Relaxed structures: Sc2PBr2Cl

Biaxial strain was applied to Sc2PBr2Cl in the (010) plane. Positive strain is tensile. Indices refer to the conventional cell of the ordered crystal (Pmmm). On the tetragonal axes of the simpler crystal in which Cl and Br aren't told apart, (010) is of the type {100}. The atoms and the rest of the lattice relaxed, so that the only stress is the imposed one.

Sc2PBr2Cl (Pmmm), -2% biaxial strain in the (010) plane, relaxed in PBE (VASP):
{"group": "Pmmm", "cell": {"a": 5.076, "b": 5.268, "c": 5.394}, "sites": [["Br", "1a", 0, 0, 0], ["Br", "1f", 0.5, 0.5, 0], ["Cl", "1d", 0.5, 0, 0.5], ["P", "1g", 0, 0.5, 0.5], ["Sc", "1c", 0, 0, 0.5], ["Sc", "1e", 0, 0.5, 0]]}

Sc2PBr2Cl (Pmmm), -1% biaxial strain in the (010) plane, relaxed in PBE (VASP):
{"group": "Pmmm", "cell": {"a": 5.128, "b": 5.322, "c": 5.379}, "sites": [["Br", "1a", 0, 0, 0], ["Br", "1f", 0.5, 0.5, 0], ["Cl", "1d", 0.5, 0, 0.5], ["P", "1g", 0, 0.5, 0.5], ["Sc", "1c", 0, 0, 0.5], ["Sc", "1e", 0, 0.5, 0]]}

Sc2PBr2Cl (Pmmm), +1% biaxial strain in the (010) plane, relaxed in PBE (VASP):
{"group": "Pmmm", "cell": {"a": 5.232, "b": 5.35, "c": 5.429}, "sites": [["Br", "1a", 0, 0, 0], ["Br", "1d", 0.5, 0, 0.5], ["Cl", "1f", 0.5, 0.5, 0], ["P", "1g", 0, 0.5, 0.5], ["Sc", "1c", 0, 0, 0.5], ["Sc", "1e", 0, 0.5, 0]]}

Sc2PBr2Cl (Pmmm), +2% biaxial strain in the (010) plane, relaxed in PBE (VASP):
{"group": "Pmmm", "cell": {"a": 5.284, "b": 5.336, "c": 5.483}, "sites": [["Br", "1a", 0, 0, 0], ["Br", "1d", 0.5, 0, 0.5], ["Cl", "1f", 0.5, 0.5, 0], ["P", "1g", 0, 0.5, 0.5], ["Sc", "1c", 0, 0, 0.5], ["Sc", "1e", 0, 0.5, 0]]}

Sc2PBr2Cl (Pmmm), +2% biaxial strain in the (010) plane, other dimensions held, relaxed in PBE (VASP):
{"group": "Pmmm", "cell": {"a": 5.284, "b": 5.364, "c": 5.483}, "sites": [["Br", "1a", 0, 0, 0], ["Br", "1d", 0.5, 0, 0.5], ["Cl", "1f", 0.5, 0.5, 0], ["P", "1g", 0, 0.5, 0.5], ["Sc", "1c", 0, 0, 0.5], ["Sc", "1e", 0, 0.5, 0]]}
